Relaxed structures from a DFT study of the fcc Ag(111) / fcc Ir(111) junction

They can include metastable forms and reference structures, such as a clean host or a free molecule. Learned potentials proposed many of the starting structures, and made any amorphous part.

One of the parted halves (Ag60), relaxed in r2SCAN with the first 24 atoms held:
60
Lattice="9.929 0 0 -4.9645 8.5988 0 0 0 35" pbc="T T F"
Ag 3.31 0 6.5
Ag 8.274 0 6.5
Ag 0.827 1.433 6.5
Ag 5.792 1.433 6.5
Ag -1.655 2.866 6.5
Ag 3.31 2.866 6.5
Ag 0.827 4.299 6.5
Ag 5.792 4.299 6.5
Ag -1.655 5.733 6.5
Ag 3.31 5.733 6.5
Ag -4.137 7.166 6.5
Ag 0.827 7.166 6.5
Ag 1.655 0 8.899
Ag 6.619 0 8.899
Ag -0.827 1.433 8.899
Ag 4.137 1.433 8.899
Ag 1.655 2.866 8.899
Ag 6.619 2.866 8.899
Ag -0.827 4.299 8.899
Ag 4.137 4.299 8.899
Ag -3.31 5.733 8.899
Ag 1.655 5.733 8.899
Ag -0.827 7.166 8.899
Ag 4.137 7.166 8.899
Ag -0.009 0.018 11.281
Ag 4.956 0.017 11.281
Ag 7.438 1.45 11.28
Ag 2.474 1.45 11.281
Ag -0.009 2.884 11.281
Ag 4.955 2.883 11.281
Ag -2.491 4.317 11.28
Ag 2.474 4.316 11.282
Ag -0.008 5.749 11.281
Ag 4.956 5.75 11.281
Ag -2.491 7.183 11.28
Ag 2.473 7.183 11.281
Ag 3.291 0.034 13.665
Ag 8.256 0.034 13.663
Ag 0.809 1.468 13.664
Ag 5.773 1.467 13.664
Ag -1.674 2.901 13.662
Ag 3.291 2.9 13.666
Ag 0.809 4.333 13.664
Ag 5.772 4.333 13.664
Ag -1.674 5.767 13.663
Ag 3.291 5.766 13.665
Ag -4.156 7.2 13.663
Ag 0.808 7.199 13.665
Ag -0.848 4.336 16.05
Ag -3.33 5.768 16.049
Ag 1.635 0.037 16.054
Ag 6.6 0.035 16.052
Ag -0.847 1.47 16.05
Ag 4.117 1.469 16.054
Ag 1.636 2.902 16.054
Ag 6.6 2.902 16.051
Ag 4.117 4.335 16.055
Ag 1.635 5.769 16.054
Ag -0.847 7.202 16.053
Ag 4.117 7.202 16.051

One of the parted halves (Ir65), relaxed in r2SCAN with the first 26 atoms held:
65
Lattice="9.929 0 0 -4.9645 8.5988 0 0 0 35" pbc="T T F"
Ir 6.846 0.137 25.198
Ir 4.172 0.799 25.198
Ir 1.499 1.46 25.198
Ir -1.174 2.122 25.198
Ir 6.082 2.783 25.198
Ir 3.409 3.444 25.198
Ir 0.735 4.106 25.198
Ir -1.938 4.767 25.198
Ir 5.318 5.429 25.198
Ir 2.645 6.09 25.198
Ir -0.028 6.752 25.198
Ir -2.702 7.413 25.198
Ir 4.554 8.075 25.198
Ir 8.373 0.578 27.403
Ir 5.7 1.24 27.403
Ir 3.027 1.901 27.403
Ir 0.354 2.562 27.403
Ir 7.609 3.224 27.403
Ir 4.936 3.885 27.403
Ir 2.263 4.547 27.403
Ir -0.41 5.208 27.403
Ir -3.083 5.87 27.403
Ir 4.172 6.531 27.403
Ir 1.499 7.193 27.403
Ir -1.174 7.854 27.403
Ir -3.847 8.515 27.403
Ir 6.845 0.137 18.648
Ir 4.173 0.798 18.649
Ir 1.499 1.459 18.648
Ir -1.174 2.121 18.648
Ir 6.082 2.783 18.648
Ir 3.408 3.444 18.648
Ir 0.736 4.106 18.648
Ir -1.939 4.767 18.648
Ir 5.318 5.428 18.648
Ir 2.644 6.089 18.649
Ir -0.028 6.751 18.648
Ir -2.701 7.412 18.649
Ir 4.554 8.074 18.648
Ir 8.373 0.577 20.8
Ir 5.7 1.238 20.8
Ir 3.027 1.899 20.8
Ir 0.353 2.561 20.8
Ir 7.609 3.222 20.8
Ir 4.936 3.884 20.8
Ir 2.263 4.545 20.8
Ir -0.41 5.207 20.8
Ir -3.084 5.868 20.8
Ir 4.172 6.53 20.8
Ir 1.499 7.191 20.8
Ir -1.174 7.852 20.8
Ir -3.847 8.514 20.8
Ir 2.645 0.357 23.004
Ir -0.028 1.018 23.004
Ir 7.227 1.68 23.004
Ir 4.554 2.341 23.004
Ir 1.881 3.002 23.004
Ir -0.792 3.664 23.004
Ir 6.464 4.325 23.004
Ir 3.79 4.987 23.004
Ir 1.117 5.648 23.004
Ir -1.556 6.31 23.004
Ir 5.7 6.971 23.004
Ir 3.027 7.633 23.004
Ir 0.354 8.294 23.004
